Relaxed point defects in CuBS2 (Pca21)

Each is one defect in a periodic cell, named by the atoms that it adds and removes. Nearby atoms may have rearranged, and its site needn't be the most stable one. Unless it was free, the lattice is the bulk crystal's, which may come from another functional.

Cu in place of one S atom (B32Cu33S63, charge +1), relaxed in r2SCAN:
128
Lattice="0 7.0177 -11.1938 0 7.0177 11.1938 11.4721 7.0177 0" pbc="T T T"
S 2.088 8.074 -9.248
S 10.694 12.977 -9.246
S 5.227 9.858 -8.953
S 8.094 11.214 -8.974
Cu 1.329 6.123 -8.374
Cu 4.192 7.915 -8.383
B 7.069 9.644 -8.396
B 9.965 11.399 -8.404
B 4.182 11.34 -8.316
Cu 7.366 13.2 -8.299
S 1.431 9.468 -6.468
S 7.169 9.465 -6.463
S 10.04 11.568 -6.462
S 4.299 11.558 -6.43
S 1.69 6.305 -6.156
S 4.561 7.73 -6.162
S 10.293 14.734 -6.151
S 7.437 13.306 -6.101
Cu 0.623 4.357 -5.597
B 3.57 6.143 -5.629
B 0.706 7.888 -5.619
B 6.445 7.88 -5.619
Cu 3.486 9.651 -5.576
Cu 9.23 9.661 -5.599
Cu 6.352 11.362 -5.589
B 9.33 13.148 -5.591
S 3.623 5.959 -3.661
S 0.755 8.069 -3.65
S 6.487 8.07 -3.645
S 3.616 12.979 -3.644
S 9.369 12.972 -3.635
S 6.486 15.091 -3.649
S 0.481 4.201 -3.362
S 3.341 9.84 -3.356
S 9.083 9.831 -3.364
S 0.475 11.219 -3.361
S 6.212 11.223 -3.359
S 9.079 16.846 -3.362
Cu 1.525 6.122 -2.772
Cu 4.372 7.928 -2.788
B 1.482 9.65 -2.812
B 7.232 9.654 -2.819
B 4.364 11.408 -2.804
B 10.106 11.395 -2.803
Cu 1.515 13.142 -2.767
Cu 7.261 13.143 -2.769
Cu 4.384 14.928 -2.771
Cu 10.125 14.927 -2.764
B 7.227 16.669 -2.815
B 10.097 18.415 -2.813
S 1.419 2.46 -0.875
S 4.285 4.596 -0.892
S 1.408 9.473 -0.872
S 7.151 9.48 -0.886
S 4.275 11.596 -0.87
S 10.023 11.574 -0.865
S 7.139 16.489 -0.876
S 10.016 18.597 -0.871
S 1.158 6.3 -0.557
S 6.874 6.303 -0.566
S 9.747 7.727 -0.556
S 4.018 7.761 -0.567
S 1.149 13.327 -0.557
S 6.889 13.329 -0.555
S 9.756 14.744 -0.551
S 4.02 14.759 -0.555
B 5 6.192 -0.163
B 7.86 7.894 -0.058
Cu 2.244 4.356 0.007
B 2.128 7.887 -0.038
Cu 5.098 9.691 -0.031
Cu 10.835 9.664 0
Cu 2.22 11.381 -0.007
Cu 7.964 11.385 -0.007
B 5.006 13.176 -0.025
B 10.741 13.158 -0.02
B 2.134 14.912 -0.026
B 7.871 14.912 -0.023
Cu 5.083 16.715 0.003
Cu 10.828 16.688 -0.004
Cu 7.957 18.395 -0.017
B 10.737 20.177 -0.024
Cu 5.026 5.985 1.942
S 2.106 8.05 1.939
S 7.764 8.078 1.916
S 4.965 12.991 1.945
S 10.7 12.966 1.948
S 7.827 15.1 1.949
S 2.387 4.195 2.246
S 10.955 9.817 2.24
S 5.238 9.866 2.206
S 2.362 11.22 2.226
S 8.102 11.22 2.23
S 10.976 16.844 2.23
B 1.336 2.622 2.787
Cu 1.333 6.103 2.825
Cu 9.869 7.893 2.82
B 1.356 9.646 2.789
B 7.076 9.67 2.787
B 4.208 11.422 2.781
B 9.954 11.394 2.789
Cu 7.071 13.146 2.823
Cu 9.935 14.919 2.819
Cu 4.125 8.082 2.932
S 1.431 9.466 4.723
S 7.166 9.465 4.721
S 4.299 11.577 4.719
S 10.034 11.572 4.728
S 1.688 6.297 5.042
S 4.579 7.679 5.028
S 7.429 13.32 5.041
S 10.298 14.738 5.036
Cu 0.614 4.353 5.596
B 3.557 6.119 5.594
B 0.707 7.885 5.576
B 6.46 7.887 5.587
Cu 3.502 9.638 5.557
Cu 9.224 9.667 5.595
Cu 6.358 11.377 5.589
B 9.314 13.156 5.573
S 0.753 8.072 7.542
S 9.366 12.976 7.54
S 3.345 9.823 7.805
S 6.21 11.218 7.823
B 1.495 9.648 8.373
B 4.356 11.388 8.357
Cu 7.267 13.13 8.402
Cu 10.125 14.927 8.423

Cu in place of one S atom (B32Cu33S63, charge -1), relaxed in r2SCAN:
128
Lattice="0 7.0177 -11.1938 0 7.0177 11.1938 11.4721 7.0177 0" pbc="T T T"
S 2.111 8.177 -9.328
S 10.726 12.988 -9.236
S 5.249 9.85 -8.962
S 8.128 11.224 -8.964
Cu 4.163 7.938 -8.354
B 7.092 9.659 -8.408
B 9.98 11.408 -8.398
Cu 1.348 6.301 -8.298
Cu 10.103 14.974 -8.274
Cu 1.216 9.085 -6.741
S 7.167 9.465 -6.466
S 4.256 11.552 -6.493
S 10.042 11.558 -6.459
S 1.676 6.275 -6.059
S 4.498 7.76 -6.133
S 7.421 13.294 -6.147
S 10.337 14.7 -6.039
Cu 3.205 9.733 -5.653
Cu 0.63 4.312 -5.595
B 3.552 6.135 -5.613
B 6.418 7.892 -5.627
Cu 9.233 9.643 -5.604
Cu 6.309 11.356 -5.612
B 9.299 13.135 -5.601
B 0.687 7.834 -5.328
S 6.496 8.061 -3.651
S 3.628 12.955 -3.665
S 6.51 15.076 -3.658
S 3.655 5.945 -3.643
S 9.353 12.947 -3.636
S 0.728 7.979 -3.456
S 0.488 4.187 -3.368
S 3.317 9.804 -3.381
S 9.092 9.813 -3.361
S 0.494 11.155 -3.388
S 6.207 11.199 -3.368
S 9.098 16.828 -3.364
Cu 4.392 7.912 -2.774
B 1.489 9.604 -2.757
B 7.237 9.636 -2.811
B 4.348 11.37 -2.823
B 10.108 11.386 -2.802
Cu 1.52 13.093 -2.792
Cu 7.256 13.12 -2.765
Cu 4.411 14.9 -2.798
B 7.252 16.653 -2.817
B 10.131 18.389 -2.819
Cu 1.594 6.026 -2.698
Cu 10.078 14.901 -2.719
S 1.432 2.443 -0.915
S 4.342 4.556 -0.892
S 7.171 9.469 -0.864
S 4.294 11.568 -0.872
S 10.036 11.58 -0.865
S 7.165 16.481 -0.872
S 10.049 18.586 -0.871
S 1.442 9.485 -0.823
S 6.929 6.313 -0.562
S 4.039 7.724 -0.556
S 9.789 7.716 -0.564
S 1.176 13.312 -0.575
S 6.906 13.314 -0.551
S 4.05 14.734 -0.589
S 1.164 6.316 -0.517
S 9.761 14.741 -0.525
Cu 2.271 4.373 -0.139
B 2.168 14.903 -0.065
B 5.045 6.148 -0.029
B 2.154 7.896 0.003
B 7.916 7.892 -0.012
Cu 5.113 9.665 0.002
Cu 10.84 9.661 -0.04
Cu 2.25 11.393 0.029
Cu 7.982 11.373 0.008
B 5.019 13.156 -0.026
B 10.758 13.16 -0.004
B 7.882 14.902 -0.009
Cu 5.108 16.673 0.002
Cu 10.845 16.677 0.012
Cu 7.988 18.386 -0.008
B 10.773 20.171 -0.014
S 5.031 5.986 1.941
S 2.119 8.1 1.963
S 7.916 8.09 1.958
S 4.965 12.998 1.951
S 10.71 12.985 1.958
S 7.836 15.096 1.956
S 2.442 4.323 2.082
S 5.258 9.838 2.236
S 11.037 9.888 2.179
S 8.127 11.226 2.247
S 10.993 16.858 2.248
S 2.368 11.276 2.267
B 1.482 2.811 2.662
B 4.235 4.427 2.747
Cu 1.349 6.147 2.823
Cu 7.127 6.147 2.822
Cu 4.216 7.915 2.824
B 7.119 9.649 2.785
B 1.375 9.678 2.796
B 4.232 11.418 2.791
B 9.996 11.384 2.77
Cu 7.073 13.141 2.825
Cu 9.942 14.937 2.827
S 1.451 9.447 4.73
S 7.193 9.456 4.723
S 10.119 11.538 4.721
S 4.319 11.585 4.728
S 1.7 6.265 5.032
S 4.573 7.711 5.035
S 7.437 13.312 5.038
S 10.309 14.719 5.039
Cu 0.764 4.172 5.528
B 3.579 6.123 5.554
B 0.725 7.853 5.561
B 6.459 7.872 5.565
Cu 3.512 9.665 5.576
Cu 9.256 9.65 5.582
Cu 6.374 11.364 5.58
B 9.352 13.12 5.57
S 0.775 8.049 7.528
S 9.384 12.948 7.534
S 3.375 9.82 7.813
S 6.247 11.204 7.814
B 1.512 9.634 8.357
B 4.405 11.39 8.368
Cu 7.281 13.131 8.412
Cu 10.14 14.905 8.409

Cu in place of one S atom (B32Cu33S63, charge -3), loosely relaxed in r2SCAN:
128
Lattice="0 7.0177 -11.1938 0 7.0177 11.1938 11.4721 7.0177 0" pbc="T T T"
S 2.078 8.155 -9.342
S 10.714 12.978 -9.237
S 5.236 9.841 -8.956
S 8.115 11.225 -8.961
B 7.078 9.664 -8.404
B 9.968 11.411 -8.401
Cu 1.343 6.268 -8.307
Cu 4.123 7.943 -8.325
Cu 10.103 14.958 -8.25
Cu 1.188 9.127 -6.698
S 7.158 9.461 -6.461
S 4.274 11.585 -6.505
S 10.027 11.556 -6.45
S 7.409 13.29 -6.151
S 1.683 6.212 -6.061
S 4.471 7.777 -6.104
S 10.364 14.66 -6.041
Cu 0.621 4.29 -5.58
B 3.549 6.131 -5.622
B 6.385 7.888 -5.619
Cu 9.229 9.64 -5.594
Cu 3.019 9.976 -5.598
Cu 6.306 11.349 -5.62
B 9.281 13.151 -5.579
B 0.687 7.761 -5.385
S 3.631 12.951 -3.672
S 6.527 15.072 -3.663
S 3.662 5.939 -3.641
S 6.491 8.061 -3.646
S 9.357 12.944 -3.638
S 0.74 7.979 -3.497
S 0.488 4.186 -3.356
S 3.331 9.81 -3.382
S 9.095 9.808 -3.355
S 0.48 11.168 -3.389
S 6.207 11.193 -3.371
S 9.114 16.822 -3.375
Cu 4.392 7.917 -2.776
B 1.494 9.615 -2.787
B 7.236 9.636 -2.807
B 4.351 11.352 -2.817
B 10.108 11.38 -2.795
Cu 1.523 13.1 -2.805
Cu 7.262 13.105 -2.761
Cu 4.424 14.89 -2.807
B 7.273 16.645 -2.825
B 10.149 18.389 -2.816
Cu 1.59 6.041 -2.704
Cu 10.103 14.895 -2.727
S 1.444 2.425 -0.917
S 4.345 4.552 -0.897
S 7.175 9.471 -0.861
S 4.306 11.577 -0.87
S 10.043 11.575 -0.852
S 7.173 16.479 -0.877
S 10.035 18.585 -0.864
S 1.438 9.482 -0.844
S 6.923 6.309 -0.562
S 4.034 7.726 -0.563
S 9.786 7.711 -0.563
S 1.177 13.305 -0.596
S 4.068 14.735 -0.602
S 1.168 6.31 -0.516
S 6.911 13.32 -0.545
S 9.767 14.737 -0.529
Cu 2.276 4.36 -0.13
B 2.191 14.875 -0.09
B 5.032 6.15 -0.031
B 2.151 7.895 -0.005
B 7.912 7.889 -0.006
Cu 5.11 9.665 -0.006
Cu 10.844 9.651 -0.033
Cu 2.253 11.388 0.011
Cu 7.986 11.375 0.013
B 5.028 13.183 -0.002
B 10.764 13.154 0.002
B 7.89 14.902 -0.008
Cu 5.112 16.675 0.007
Cu 10.846 16.678 0.008
Cu 7.98 18.392 0.001
B 10.773 20.166 -0.015
S 5.013 5.982 1.926
S 2.116 8.095 1.954
S 7.903 8.082 1.954
S 4.968 13.014 1.958
S 10.715 12.984 1.966
S 7.836 15.1 1.958
S 2.427 4.284 2.092
S 5.263 9.844 2.232
S 11.019 9.873 2.183
S 10.988 16.86 2.241
S 8.13 11.228 2.257
S 2.376 11.269 2.251
B 1.459 2.753 2.682
B 4.218 4.423 2.751
Cu 1.361 6.133 2.831
Cu 7.094 6.141 2.826
Cu 4.218 7.916 2.818
B 7.125 9.648 2.787
B 1.37 9.68 2.784
B 4.235 11.419 2.785
B 10.012 11.373 2.781
Cu 7.077 13.144 2.844
Cu 9.945 14.934 2.832
S 1.45 9.463 4.707
S 7.221 9.456 4.725
S 10.155 11.546 4.727
S 4.338 11.585 4.723
S 1.697 6.306 5.04
S 4.584 7.729 5.034
S 10.31 14.733 5.046
S 7.446 13.331 5.061
Cu 0.805 4.229 5.531
B 3.583 6.143 5.547
B 0.741 7.872 5.556
B 6.476 7.876 5.561
Cu 9.317 9.627 5.554
Cu 3.51 9.673 5.565
Cu 6.397 11.37 5.571
B 9.345 13.138 5.58
S 0.773 8.056 7.525
S 9.386 12.952 7.539
S 3.379 9.813 7.808
S 6.255 11.198 7.811
B 1.515 9.63 8.361
B 4.41 11.385 8.364
Cu 7.288 13.129 8.414
Cu 10.143 14.9 8.409

Cu in place of one S atom (B32Cu33S63, charge -2, atomic moments summing to 0.5 μB), relaxed in r2SCAN:
128
Lattice="0 7.0177 -11.1938 0 7.0177 11.1938 11.4721 7.0177 0" pbc="T T T"
S 2.086 8.158 -9.336
S 10.72 12.983 -9.236
S 5.241 9.845 -8.956
S 8.119 11.225 -8.961
B 7.084 9.66 -8.404
B 9.974 11.41 -8.398
Cu 1.345 6.273 -8.301
Cu 4.135 7.942 -8.337
Cu 10.094 14.964 -8.264
Cu 1.214 9.103 -6.719
S 7.16 9.465 -6.463
S 4.27 11.571 -6.501
S 10.032 11.558 -6.456
S 1.68 6.239 -6.059
S 4.478 7.777 -6.115
S 7.408 13.291 -6.15
S 10.349 14.673 -6.043
Cu 0.624 4.301 -5.589
B 3.547 6.137 -5.619
B 6.401 7.893 -5.626
Cu 9.23 9.641 -5.601
Cu 3.127 9.839 -5.626
Cu 6.306 11.353 -5.61
B 9.282 13.141 -5.592
B 0.682 7.79 -5.367
S 3.629 12.955 -3.669
S 6.518 15.076 -3.66
S 3.657 5.943 -3.641
S 6.492 8.064 -3.649
S 9.353 12.944 -3.638
S 0.732 7.978 -3.484
S 0.487 4.187 -3.364
S 3.329 9.809 -3.374
S 9.092 9.812 -3.357
S 0.487 11.159 -3.387
S 6.208 11.199 -3.366
S 9.106 16.826 -3.371
Cu 4.391 7.913 -2.772
B 1.492 9.606 -2.776
B 7.236 9.638 -2.809
B 4.349 11.365 -2.817
B 10.108 11.385 -2.799
Cu 1.52 13.096 -2.801
Cu 7.259 13.117 -2.762
Cu 4.417 14.897 -2.803
B 7.263 16.651 -2.821
B 10.141 18.388 -2.817
Cu 1.59 6.035 -2.703
Cu 10.091 14.899 -2.725
S 1.438 2.434 -0.915
S 4.342 4.555 -0.893
S 7.173 9.47 -0.862
S 4.298 11.574 -0.868
S 10.039 11.579 -0.86
S 7.169 16.48 -0.875
S 10.041 18.585 -0.866
S 1.438 9.483 -0.836
S 6.925 6.313 -0.565
S 4.035 7.725 -0.557
S 9.789 7.712 -0.563
S 1.176 13.308 -0.588
S 4.058 14.735 -0.597
S 1.167 6.313 -0.519
S 6.909 13.317 -0.546
S 9.765 14.739 -0.528
Cu 2.272 4.366 -0.133
B 2.179 14.888 -0.075
B 5.038 6.149 -0.03
B 2.15 7.898 -0.002
B 7.915 7.891 -0.01
Cu 5.112 9.667 0.002
Cu 10.84 9.658 -0.038
Cu 2.248 11.39 0.02
Cu 7.984 11.374 0.013
B 5.023 13.169 -0.016
B 10.762 13.157 -0.001
B 7.887 14.902 -0.008
Cu 5.11 16.675 0.006
Cu 10.845 16.678 0.011
Cu 7.983 18.39 -0.003
B 10.774 20.167 -0.014
S 5.019 5.984 1.934
S 2.115 8.096 1.959
S 7.91 8.087 1.955
S 4.965 13.008 1.954
S 10.712 12.986 1.961
S 7.835 15.097 1.957
S 2.43 4.298 2.089
S 5.262 9.843 2.238
S 11.022 9.88 2.178
S 10.991 16.859 2.246
S 8.131 11.227 2.255
S 2.372 11.272 2.259
B 1.462 2.773 2.67
B 4.222 4.424 2.749
Cu 1.354 6.137 2.827
Cu 7.108 6.146 2.822
Cu 4.216 7.917 2.822
B 1.374 9.678 2.791
B 7.124 9.65 2.788
B 4.234 11.421 2.789
B 10.007 11.379 2.778
Cu 7.075 13.142 2.833
Cu 9.944 14.936 2.831
S 1.451 9.456 4.72
S 7.213 9.457 4.726
S 10.153 11.545 4.726
S 4.329 11.591 4.724
S 1.698 6.284 5.037
S 4.578 7.723 5.036
S 7.441 13.321 5.048
S 10.312 14.724 5.043
Cu 0.82 4.189 5.537
B 3.582 6.134 5.548
B 0.737 7.862 5.558
B 6.466 7.876 5.562
Cu 9.299 9.641 5.565
Cu 3.512 9.674 5.57
Cu 6.384 11.367 5.575
B 9.355 13.123 5.574
S 0.776 8.055 7.526
S 9.387 12.948 7.536
S 3.376 9.819 7.81
S 6.25 11.202 7.812
B 1.513 9.634 8.361
B 4.405 11.389 8.367
Cu 7.285 13.132 8.41
Cu 10.142 14.903 8.408

B in place of one S atom (B33Cu32S63, charge -3), loosely relaxed in r2SCAN:
128
Lattice="0 7.0177 -11.1938 0 7.0177 11.1938 11.4721 7.0177 0" pbc="T T T"
S 2.09 8.02 -9.434
S 10.722 12.99 -9.245
S 8.103 11.225 -8.985
S 5.206 9.833 -8.945
Cu 4.092 7.924 -8.382
B 7.062 9.664 -8.418
B 9.964 11.419 -8.42
Cu 1.398 6.211 -8.334
B 1.398 9.4 -6.509
S 7.164 9.472 -6.476
S 10.003 11.58 -6.491
S 4.188 11.503 -6.435
S 4.613 7.71 -6.156
S 7.285 13.233 -6.151
S 1.832 6.431 -6.112
S 10.164 14.637 -6.116
B 9.171 13.173 -5.705
Cu 0.63 4.521 -5.645
B 3.643 6.108 -5.648
B 6.448 7.878 -5.637
Cu 3.22 9.527 -5.585
Cu 9.22 9.683 -5.617
Cu 6.237 11.303 -5.594
B 1.47 8.219 -5.479
S 6.503 8.065 -3.65
S 6.504 15.071 -3.67
S 3.662 5.929 -3.648
S 0.894 8.099 -3.643
S 9.333 12.949 -3.647
S 3.605 12.962 -3.648
S 0.485 11.175 -3.47
S 0.477 4.218 -3.387
S 9.09 9.823 -3.365
S 6.218 11.21 -3.357
S 9.107 16.83 -3.382
S 3.386 9.84 -3.328
Cu 1.47 13.111 -2.855
Cu 10.22 14.896 -2.883
Cu 1.535 6.123 -2.763
Cu 4.399 7.893 -2.774
B 1.53 9.644 -2.776
B 7.241 9.637 -2.812
B 4.368 11.386 -2.794
B 10.098 11.404 -2.804
Cu 7.266 13.121 -2.764
Cu 4.415 14.907 -2.809
B 7.263 16.645 -2.827
B 10.137 18.4 -2.85
S 1.444 2.387 -0.906
S 4.292 4.543 -0.857
S 7.168 9.456 -0.87
S 4.309 11.572 -0.853
S 7.156 16.465 -0.886
S 10.039 18.588 -0.896
S 1.43 9.485 -0.846
S 10.062 11.549 -0.845
S 6.905 6.295 -0.551
S 4.024 7.705 -0.551
S 1.161 13.246 -0.65
S 6.931 13.298 -0.551
S 4.083 14.697 -0.615
S 9.772 14.733 -0.599
S 1.165 6.295 -0.537
S 9.8 7.735 -0.528
Cu 2.223 4.285 0.011
B 5.009 6.124 -0.001
B 2.135 7.888 -0.014
B 7.904 7.88 -0.009
Cu 5.103 9.648 -0.015
Cu 7.998 11.348 -0.003
Cu 2.248 11.375 0.021
B 5.046 13.149 -0.014
B 10.747 13.157 -0.012
B 2.214 14.754 -0.038
B 7.899 14.895 -0.036
Cu 5.096 16.661 0.012
Cu 10.827 16.673 -0.018
Cu 7.984 18.369 -0.032
B 10.782 20.156 -0.019
Cu 10.933 9.688 0.143
S 7.861 8.068 1.95
S 7.831 15.104 1.938
S 4.969 5.953 1.967
S 2.094 8.104 1.955
S 4.976 12.98 1.951
S 10.665 13.003 1.952
S 5.232 9.815 2.217
S 8.066 11.223 2.238
S 10.983 16.869 2.217
S 2.344 4.269 2.256
S 2.371 11.259 2.252
S 11.004 9.926 2.39
B 4.157 4.396 2.814
Cu 7.069 6.127 2.816
Cu 1.314 6.186 2.831
Cu 4.189 7.902 2.825
B 7.08 9.632 2.781
B 1.363 9.691 2.785
B 4.236 11.398 2.78
B 9.902 11.41 2.804
Cu 7.067 13.161 2.831
Cu 9.938 14.961 2.825
Cu 9.96 7.946 2.9
B 1.179 3.199 3.367
S 7.139 9.428 4.709
S 1.41 9.534 4.728
S 4.365 11.545 4.715
S 9.988 11.597 4.748
S 4.511 7.699 5.042
S 7.446 13.33 5.048
S 10.29 14.763 5.042
S 1.646 6.335 5.058
Cu 0.665 4.192 5.316
B 6.404 7.846 5.545
B 3.524 6.107 5.58
B 0.707 7.931 5.571
Cu 9.227 9.613 5.552
Cu 3.481 9.672 5.579
Cu 6.414 11.361 5.604
B 9.315 13.165 5.582
S 0.75 8.097 7.528
S 9.37 12.973 7.546
S 3.357 9.825 7.822
S 6.236 11.197 7.838
B 1.492 9.666 8.383
B 4.38 11.387 8.39
Cu 7.266 13.13 8.424
Cu 10.124 14.917 8.443

B in place of one S atom (B33Cu32S63, charge -2, atomic moments summing to 0.6 μB), relaxed in r2SCAN:
128
Lattice="0 7.0177 -11.1938 0 7.0177 11.1938 11.4721 7.0177 0" pbc="T T T"
S 2.069 8.076 -9.272
S 10.707 12.975 -9.243
S 8.11 11.218 -8.959
S 5.232 9.835 -8.946
Cu 1.349 6.143 -8.356
B 7.078 9.652 -8.403
B 9.967 11.401 -8.403
Cu 4.142 7.935 -8.332
B 1.348 9.64 -8.224
B 1.339 9.335 -6.578
S 7.167 9.463 -6.464
S 4.298 11.587 -6.463
S 10.032 11.571 -6.465
S 1.712 6.302 -6.134
S 4.511 7.785 -6.113
S 7.412 13.308 -6.147
S 10.313 14.711 -6.143
B 0.817 8.019 -5.692
Cu 0.633 4.377 -5.599
B 3.567 6.164 -5.642
B 6.411 7.887 -5.624
Cu 9.231 9.658 -5.602
Cu 3.034 9.893 -5.627
Cu 6.341 11.362 -5.601
B 9.305 13.174 -5.632
S 0.772 8.08 -3.663
S 3.634 12.978 -3.653
S 9.356 12.967 -3.65
S 6.503 15.091 -3.652
S 3.636 5.958 -3.649
S 6.493 8.071 -3.646
S 0.486 4.207 -3.359
S 3.347 9.838 -3.377
S 9.088 9.827 -3.36
S 0.483 11.203 -3.397
S 6.215 11.215 -3.362
S 9.098 16.841 -3.37
Cu 1.527 6.142 -2.778
Cu 4.385 7.92 -2.777
B 1.493 9.635 -2.815
B 7.233 9.646 -2.811
B 4.357 11.387 -2.811
B 10.105 11.402 -2.808
Cu 1.521 13.12 -2.79
Cu 7.26 13.135 -2.768
Cu 4.398 14.923 -2.775
Cu 10.156 14.916 -2.79
B 7.252 16.665 -2.815
B 10.133 18.407 -2.822
S 1.426 2.443 -0.874
S 4.296 4.562 -0.868
S 1.426 9.471 -0.865
S 7.163 9.471 -0.866
S 4.297 11.582 -0.863
S 10.031 11.573 -0.866
S 7.162 16.484 -0.871
S 10.031 18.59 -0.872
S 1.169 6.297 -0.551
S 6.904 6.306 -0.558
S 4.029 7.728 -0.557
S 9.774 7.721 -0.553
S 1.165 13.309 -0.573
S 4.037 14.74 -0.561
S 9.77 14.739 -0.562
S 6.905 13.319 -0.549
Cu 2.246 4.339 0.014
B 5.014 6.145 -0.017
B 2.141 7.888 -0.017
B 7.891 7.888 -0.017
Cu 5.106 9.67 0.004
Cu 10.846 9.674 0.013
Cu 2.241 11.374 0.004
Cu 7.979 11.372 0.014
B 5.016 13.167 -0.008
B 10.758 13.154 -0.014
B 2.151 14.889 -0.005
B 7.891 14.903 -0.02
Cu 5.105 16.687 0.011
Cu 10.842 16.68 0
Cu 7.976 18.392 -0.001
B 10.761 20.165 -0.017
S 4.973 5.961 1.946
S 7.846 8.072 1.948
S 10.702 12.971 1.949
S 2.098 8.066 1.955
S 4.962 12.997 1.961
S 7.838 15.094 1.95
S 2.372 4.186 2.236
S 5.251 9.84 2.24
S 10.981 9.838 2.236
S 2.377 11.228 2.238
S 10.986 16.85 2.237
S 8.116 11.223 2.255
B 4.19 4.394 2.793
Cu 1.343 6.102 2.838
Cu 7.074 6.124 2.828
Cu 4.207 7.912 2.824
B 1.371 9.653 2.789
B 7.106 9.651 2.79
B 4.232 11.41 2.793
B 9.985 11.368 2.799
Cu 7.073 13.146 2.831
Cu 9.945 14.923 2.827
Cu 9.946 7.916 2.853
S 1.435 9.478 4.726
S 7.196 9.468 4.728
S 4.327 11.593 4.726
S 10.135 11.562 4.739
S 4.565 7.743 5.045
S 7.444 13.321 5.045
S 10.31 14.738 5.043
S 1.692 6.301 5.056
Cu 0.831 4.125 5.469
B 3.579 6.15 5.563
B 0.732 7.884 5.569
B 6.455 7.889 5.567
Cu 3.493 9.693 5.591
Cu 9.275 9.655 5.577
Cu 6.378 11.376 5.594
B 9.351 13.134 5.57
S 0.768 8.076 7.543
S 9.375 12.965 7.539
S 3.356 9.835 7.83
S 6.226 11.215 7.831
B 1.5 9.651 8.39
B 4.371 11.408 8.384
Cu 7.271 13.139 8.414
Cu 10.132 14.917 8.421

B in place of one Cu atom (B33Cu31S64, charge +2), loosely relaxed in r2SCAN:
128
Lattice="0 7.0177 -11.1938 0 7.0177 11.1938 11.4721 7.0177 0" pbc="T T T"
S 2.104 8.175 -9.247
S 10.735 12.965 -9.248
S 5.209 9.876 -8.969
S 8.126 11.224 -8.962
Cu 1.371 6.112 -8.388
Cu 4.199 7.926 -8.366
B 7.089 9.674 -8.399
B 9.974 11.402 -8.395
S 1.436 9.494 -6.465
S 7.161 9.478 -6.467
S 4.334 11.57 -6.488
S 10.052 11.586 -6.46
S 1.716 6.313 -6.171
S 4.57 7.723 -6.154
S 10.309 14.747 -6.152
S 7.447 13.331 -6.146
Cu 0.634 4.389 -5.597
B 3.593 6.138 -5.62
B 0.715 7.887 -5.626
B 6.445 7.895 -5.608
Cu 3.501 9.665 -5.618
Cu 9.2 9.715 -5.586
Cu 6.383 11.388 -5.594
B 9.329 13.166 -5.605
S 3.64 5.955 -3.653
S 0.754 8.068 -3.658
S 3.606 12.977 -3.725
S 6.501 8.081 -3.64
S 9.368 12.981 -3.634
S 6.494 15.088 -3.65
S 0.481 4.183 -3.371
S 3.353 9.822 -3.376
S 6.216 11.231 -3.368
S 9.09 9.842 -3.348
S 0.494 11.209 -3.344
S 9.092 16.838 -3.342
Cu 1.532 6.106 -2.848
Cu 4.396 7.909 -2.772
B 1.513 9.626 -2.811
B 7.234 9.661 -2.805
B 4.359 11.395 -2.837
B 10.109 11.405 -2.805
Cu 1.519 13.137 -2.78
Cu 7.26 13.146 -2.765
Cu 4.385 14.897 -2.78
B 7.234 16.662 -2.801
B 10.104 18.412 -2.801
Cu 10.125 14.922 -2.737
S 1.418 2.449 -0.89
S 4.306 4.561 -0.862
S 7.17 9.488 -0.864
S 4.277 11.587 -0.893
S 7.167 16.481 -0.861
S 10.041 18.595 -0.862
S 1.44 9.42 -0.848
S 10.051 11.6 -0.84
S 1.193 6.264 -0.627
S 6.925 6.311 -0.556
S 9.783 7.734 -0.552
S 6.899 13.315 -0.55
S 4.031 14.747 -0.558
S 4.047 7.723 -0.544
S 1.181 13.321 -0.545
S 9.793 14.744 -0.506
B 2.176 7.793 -0.08
B 10.828 13.192 -0.095
Cu 2.244 4.354 0.006
B 5.051 6.141 -0.032
B 7.897 7.904 -0.025
Cu 5.112 9.69 -0.013
Cu 10.845 9.679 0.011
Cu 2.236 11.347 0.008
Cu 7.995 11.388 0.015
B 5.006 13.157 -0.026
B 2.147 14.92 -0.033
B 7.869 14.895 -0.012
Cu 5.107 16.682 -0.003
Cu 10.866 16.698 0.009
Cu 7.985 18.388 -0.003
B 10.762 20.18 -0.023
S 5.039 6.003 1.943
S 7.865 8.099 1.945
S 4.936 12.973 1.948
S 2.083 7.853 2.018
S 7.816 15.094 1.954
S 10.936 13.006 2.095
S 5.275 9.845 2.228
S 2.378 11.104 2.235
S 10.981 16.821 2.25
S 2.305 4.427 2.258
S 10.951 9.845 2.254
S 8.169 11.277 2.251
B 1.273 2.664 2.82
B 4.277 4.485 2.785
B 1.362 6.144 2.817
Cu 7.14 6.147 2.832
Cu 4.224 7.936 2.812
Cu 9.946 7.881 2.826
B 7.134 9.668 2.795
B 4.233 11.382 2.798
Cu 7.055 13.152 2.832
Cu 9.906 14.906 2.813
B 1.31 9.608 2.875
B 10.004 11.397 2.895
S 7.182 9.481 4.731
S 4.305 11.563 4.732
S 1.605 6.276 4.821
S 1.42 9.465 4.761
S 10.026 11.566 4.799
S 4.57 7.729 5.019
S 10.226 14.765 5.043
S 7.415 13.321 5.057
B 3.672 6.118 5.519
B 0.61 7.912 5.522
Cu 0.624 4.364 5.623
B 6.471 7.897 5.58
Cu 9.225 9.645 5.623
Cu 3.493 9.66 5.601
Cu 6.355 11.373 5.607
B 9.282 13.16 5.61
S 0.756 8.034 7.487
S 9.358 12.976 7.564
S 3.358 9.817 7.83
S 6.221 11.215 7.842
B 1.507 9.636 8.352
B 4.372 11.393 8.384
Cu 7.258 13.142 8.428
Cu 10.132 14.927 8.422
